Relaxed structures: I4/mmm Mn2Au(001) on R-3c PrAlO3(01-12)

5 cells of Mn2Au(001) on 2 of PrAlO3(01-12), with [2-10] along [2-201]; the film is strained by +2.1% and +1.4% in the plane and −1.9% along its normal. The learned potential PET-MAD placed the film on the substrate, for up to three pairs of terminations. DFT then relaxed up to 6 Å on each side of the interface, with the rest of the substrate held and the rest of the film rigid, and the same atoms of each slab alone.

The interface (20 Al, 15 Au, 30 Mn, 60 O and 20 Pr atoms), relaxed in r2SCAN+rVV10:
145
Lattice="5.3025 5.3346 0 -5.3025 5.3346 0 0 0 46.08" pbc="T T F"
O -0.104 0.332 7.111
O -0.104 5.667 7.111
Pr -0.103 2.436 7.38
Pr -0.103 7.771 7.38
O -1.435 3.912 8.884
O 1.192 3.883 8.892
O 3.867 3.912 8.884
Al -0.11 5.255 8.904
Al 5.193 5.255 8.904
O 1.192 9.218 8.892
O 1.236 1.383 9.162
Al 2.546 2.708 9.239
O -1.42 6.742 9.167
O 1.236 6.718 9.162
O 3.883 6.742 9.167
Al 2.546 8.043 9.239
O -0.092 5.147 10.896
Pr -2.772 5.374 10.855
Pr 2.531 5.374 10.855
O -0.092 10.481 10.896
Pr -0.116 2.67 10.975
O -2.746 2.874 11.014
O 2.556 2.874 11.014
Pr -0.116 8.005 10.975
O 1.146 1.42 12.702
O -1.51 6.565 12.69
O 3.792 6.565 12.69
O 1.146 6.755 12.702
Al 2.554 2.667 12.848
Al -0.097 5.335 12.848
Al 5.206 5.335 12.848
Al 2.554 8.002 12.848
O -1.312 3.891 13.004
O -3.963 4.111 13.004
O 1.34 4.111 13.004
O -1.312 9.226 13.004
O -0.081 0.22 14.729
Pr -0.081 2.667 14.729
Pr -2.732 5.335 14.729
Pr 2.57 5.335 14.729
O -0.081 5.555 14.729
O -2.732 7.782 14.729
O 2.57 7.782 14.729
Pr -0.081 8.002 14.729
O 1.15 3.891 16.454
O -1.501 4.111 16.454
O 3.801 4.111 16.454
O 1.15 9.226 16.454
Al 2.587 2.667 16.609
Al -0.065 5.335 16.609
Al 5.238 5.335 16.609
Al 2.587 8.002 16.609
O -1.279 1.444 16.765
O -3.931 6.558 16.765
O 1.372 6.558 16.765
O -1.279 6.779 16.765
Pr -0.048 2.667 18.489
O -2.7 2.888 18.489
O 2.603 2.888 18.489
O -0.048 5.114 18.489
Pr -2.7 5.335 18.489
Pr 2.603 5.335 18.489
Pr -0.048 8.002 18.489
O -0.048 10.449 18.489
O 1.182 1.444 20.215
O -1.469 6.558 20.215
O 3.834 6.558 20.215
O 1.182 6.779 20.215
Al 2.621 2.673 20.359
Al -0.028 5.33 20.363
Al 5.268 5.326 20.36
Al 2.62 8.002 20.362
O -1.251 3.893 20.506
O -3.892 4.116 20.527
O 1.41 4.119 20.534
O -1.244 9.219 20.518
O -0.031 0.192 22.235
Pr -0.01 2.676 22.206
O -0.038 5.5 22.248
O -2.693 7.789 22.228
O 2.635 7.83 22.249
Pr 0.011 7.978 22.228
Pr -2.623 5.287 22.315
Pr 2.628 5.349 22.366
Al -0.006 0.035 24.031
O 1.281 3.919 24.02
O -1.323 3.981 23.965
Al -2.669 7.96 24.018
O 1.233 9.306 24.028
O 1.322 6.667 24.124
O -1.318 9.312 24.144
O -1.278 1.365 24.245
Al -0.018 5.344 24.153
O -1.301 6.748 24.2
Al 2.643 7.997 24.157
O 1.289 1.361 24.379
Pr -0.157 2.832 25.767
Pr 0.15 7.829 25.765
O -2.695 2.834 26.119
O 0.003 5.271 26.073
Mn -2.905 3.722 27.856
Mn -0.021 5.183 27.955
Mn 3.221 5.985 27.983
Mn 1.249 1.558 28.196
Mn -1.345 8.152 28.291
Mn -0.884 2.789 29.336
Mn 1.986 3.903 29.341
Mn 0.055 10.177 29.275
Mn -2.066 5.947 29.415
Mn 0.985 7.163 29.358
Au 1.112 1.7 30.846
Au -3.119 3.841 30.76
Au 0.013 4.974 30.806
Au 3.205 6.008 30.761
Au -1.098 8.155 30.883
Mn -1.024 2.803 32.176
Mn 2.107 3.894 32.198
Mn -2.099 5.976 32.217
Mn 1.084 7.082 32.18
Mn 0.035 10.261 32.175
Mn 1.081 1.736 33.573
Mn -3.161 3.87 33.573
Mn 0.021 4.937 33.573
Mn 3.202 6.004 33.573
Mn -1.04 8.138 33.573
Au -1.04 2.803 34.972
Au 2.142 3.87 34.972
Au -2.1 6.004 34.972
Au 1.081 7.071 34.972
Au 0.021 10.272 34.972
Mn 1.081 1.736 36.371
Mn -3.161 3.87 36.371
Mn 0.021 4.937 36.371
Mn 3.202 6.004 36.371
Mn -1.04 8.138 36.371
Mn -1.04 2.803 37.719
Mn 2.142 3.87 37.719
Mn -2.1 6.004 37.719
Mn 1.081 7.071 37.719
Mn 0.021 10.272 37.719
Au 1.081 1.736 39.118
Au -3.161 3.87 39.118
Au 0.021 4.937 39.118
Au 3.202 6.004 39.118
Au -1.04 8.138 39.118

The strained slab of I4/mmm Mn2Au(001) alone (15 Au and 30 Mn atoms), relaxed in r2SCAN+rVV10:
45
Lattice="5.3025 5.3346 0 -5.3025 5.3346 0 0 0 25.6" pbc="T T F"
Mn 1.182 1.827 7.262
Mn -3.06 3.96 7.262
Mn 0.122 5.027 7.262
Mn 3.303 6.094 7.262
Mn -0.939 8.228 7.262
Mn -0.939 2.893 8.581
Mn 2.243 3.961 8.581
Mn -1.999 6.094 8.581
Mn 1.182 7.161 8.581
Mn 0.122 10.362 8.581
Au 1.182 1.827 10.021
Au -3.06 3.96 10.021
Au 0.122 5.027 10.021
Au 3.303 6.094 10.021
Au -0.939 8.228 10.021
Mn -0.939 2.893 11.401
Mn 2.243 3.96 11.401
Mn -1.999 6.094 11.401
Mn 1.182 7.161 11.401
Mn 0.122 10.362 11.401
Mn 1.182 1.827 12.775
Mn -3.06 3.96 12.775
Mn 0.122 5.027 12.775
Mn 3.303 6.094 12.775
Mn -0.939 8.228 12.775
Au -0.939 2.893 14.174
Au 2.243 3.96 14.174
Au -1.999 6.094 14.174
Au 1.182 7.161 14.174
Au 0.122 10.362 14.174
Mn 1.182 1.827 15.572
Mn -3.06 3.96 15.572
Mn 0.122 5.027 15.572
Mn 3.303 6.094 15.572
Mn -0.939 8.228 15.572
Mn -0.939 2.893 16.92
Mn 2.243 3.96 16.92
Mn -1.999 6.094 16.92
Mn 1.182 7.161 16.92
Mn 0.122 10.362 16.92
Au 1.182 1.827 18.319
Au -3.06 3.96 18.319
Au 0.122 5.027 18.319
Au 3.303 6.094 18.319
Au -0.939 8.228 18.319

The interface (20 Al, 15 Au, 30 Mn, 60 O and 20 Pr atoms), relaxed in r2SCAN+rVV10:
145
Lattice="5.3025 5.3346 0 -5.3025 5.3346 0 0 0 46.08" pbc="T T F"
O -0.104 0.332 6.893
O -0.104 5.667 6.893
Pr -0.103 2.436 7.161
Pr -0.103 7.771 7.161
O -1.435 3.912 8.666
O 1.192 3.883 8.674
O 3.867 3.912 8.666
Al -0.11 5.255 8.686
Al 5.193 5.255 8.686
O 1.192 9.218 8.674
O 1.236 1.383 8.943
O -1.42 6.742 8.949
O 1.236 6.718 8.943
O 3.883 6.742 8.949
Al 2.546 2.708 9.02
Al 2.546 8.043 9.02
Pr -2.772 5.374 10.637
Pr 2.531 5.374 10.637
O -0.092 5.147 10.677
O -0.092 10.481 10.677
Pr -0.116 2.67 10.757
O -2.746 2.874 10.795
O 2.556 2.874 10.795
Pr -0.116 8.005 10.757
O 1.146 1.42 12.484
O -1.51 6.565 12.471
O 3.792 6.565 12.471
O 1.146 6.755 12.484
Al 2.554 2.667 12.63
Al -0.097 5.335 12.63
Al 5.206 5.335 12.63
Al 2.554 8.002 12.63
O -1.312 3.891 12.785
O -3.963 4.111 12.785
O 1.34 4.111 12.785
O -1.312 9.226 12.785
O -0.081 0.22 14.51
Pr -0.081 2.667 14.51
Pr -2.732 5.335 14.51
Pr 2.57 5.335 14.51
O -0.081 5.555 14.51
O -2.732 7.782 14.51
O 2.57 7.782 14.51
Pr -0.081 8.002 14.51
O 1.15 3.891 16.235
O -1.501 4.111 16.235
O 3.801 4.111 16.235
O 1.15 9.226 16.235
Al 2.587 2.667 16.391
Al -0.065 5.335 16.391
Al 5.238 5.335 16.391
Al 2.587 8.002 16.391
O -1.279 1.444 16.546
O -3.931 6.558 16.546
O 1.372 6.558 16.546
O -1.279 6.779 16.546
Pr -0.048 2.667 18.271
O -2.7 2.888 18.271
O 2.603 2.888 18.271
O -0.048 5.114 18.271
Pr -2.7 5.335 18.271
Pr 2.603 5.335 18.271
Pr -0.048 8.002 18.271
O -0.048 10.449 18.271
O 1.182 1.444 19.996
O -1.469 6.558 19.996
O 3.834 6.558 19.996
O 1.182 6.779 19.996
Al 2.626 2.671 20.136
Al 2.62 8.005 20.134
Al -0.03 5.337 20.171
Al 5.271 5.333 20.166
O -1.246 3.898 20.317
O -3.89 4.125 20.322
O 1.41 4.12 20.34
O -1.244 9.23 20.303
Pr 0.014 2.667 22.018
O -2.639 7.788 21.993
O 2.595 7.793 21.982
Pr 0.005 8.002 22.02
O -0.028 0.186 22.08
Pr -2.637 5.316 22.132
O -0.033 5.548 22.104
Pr 2.653 5.319 22.15
O 1.305 3.928 23.804
O -1.348 3.96 23.813
Al -2.64 7.977 23.773
Al 2.64 7.985 23.755
O 1.3 9.296 23.827
O -1.333 9.316 23.855
Al -0.005 0.059 24.019
O -1.312 1.439 23.992
O 1.337 1.402 24.03
Al -0.005 5.37 24.084
O -1.284 6.796 24.127
O 1.328 6.756 24.109
Pr -0.026 2.651 25.554
Pr 0.048 8.169 25.584
O 0.026 5.01 25.895
O -0.031 10.631 25.92
Au -2.967 3.154 27.887
Au 3.375 5.365 27.934
Au -4.196 6.044 27.89
Au -0.114 4.629 27.97
Au -1.407 7.366 28.084
Mn -0.91 2.194 29.222
Mn 1.926 3.28 29.155
Mn 1.177 6.521 29.241
Mn 0.041 9.366 29.26
Mn -2.191 5.231 29.408
Mn -3.129 3.161 30.712
Mn 0.008 4.325 30.676
Mn 3.24 5.321 30.654
Mn -4.223 6.371 30.651
Mn -1.042 7.429 30.741
Au -1.006 2.126 32.048
Au 2.127 3.199 32.02
Au -2.11 5.315 32.107
Au 1.112 6.386 32.064
Au 0.036 9.586 32.056
Mn -3.149 3.188 33.468
Mn 0.033 4.255 33.468
Mn 3.214 5.322 33.468
Mn -4.209 6.389 33.468
Mn -1.028 7.456 33.468
Mn -1.028 2.121 34.816
Mn 2.154 3.188 34.816
Mn -2.088 5.322 34.816
Mn 1.093 6.389 34.816
Mn 0.033 9.59 34.816
Au -3.149 3.188 36.215
Au 0.033 4.255 36.215
Au 3.214 5.322 36.215
Au -4.209 6.389 36.215
Au -1.028 7.456 36.215
Mn -1.028 2.121 37.614
Mn 2.154 3.188 37.614
Mn -2.088 5.322 37.614
Mn 1.093 6.389 37.614
Mn 0.033 9.59 37.614
Mn -3.149 3.188 38.962
Mn 0.033 4.255 38.962
Mn 3.214 5.322 38.962
Mn -4.209 6.389 38.962
Mn -1.028 7.456 38.962

The strained slab of I4/mmm Mn2Au(001) alone (15 Au and 30 Mn atoms), relaxed in r2SCAN+rVV10:
45
Lattice="5.3025 5.3346 0 -5.3025 5.3346 0 0 0 25.6" pbc="T T F"
Au -3.131 3.215 7.345
Au 0.05 4.282 7.345
Au 3.231 5.348 7.345
Au -4.192 6.415 7.345
Au -1.011 7.482 7.345
Mn -1.011 2.147 8.613
Mn 2.171 3.214 8.613
Mn -2.071 5.348 8.613
Mn 1.11 6.415 8.613
Mn 0.05 9.616 8.613
Mn -3.132 3.214 10.053
Mn 0.05 4.281 10.053
Mn 3.231 5.348 10.053
Mn -4.192 6.415 10.053
Mn -1.011 7.482 10.053
Au -1.011 2.147 11.411
Au 2.171 3.214 11.411
Au -2.071 5.348 11.411
Au 1.11 6.415 11.411
Au 0.05 9.616 11.411
Mn -3.132 3.214 12.825
Mn 0.05 4.281 12.825
Mn 3.231 5.348 12.825
Mn -4.192 6.415 12.825
Mn -1.011 7.482 12.825
Mn -1.011 2.147 14.174
Mn 2.171 3.214 14.174
Mn -2.071 5.348 14.174
Mn 1.11 6.415 14.174
Mn 0.05 9.616 14.174
Au -3.132 3.214 15.572
Au 0.05 4.281 15.572
Au 3.231 5.348 15.572
Au -4.192 6.415 15.572
Au -1.011 7.482 15.572
Mn -1.011 2.147 16.971
Mn 2.171 3.214 16.971
Mn -2.071 5.348 16.971
Mn 1.11 6.415 16.971
Mn 0.05 9.616 16.971
Mn -3.132 3.214 18.319
Mn 0.05 4.281 18.319
Mn 3.231 5.348 18.319
Mn -4.192 6.415 18.319
Mn -1.011 7.482 18.319
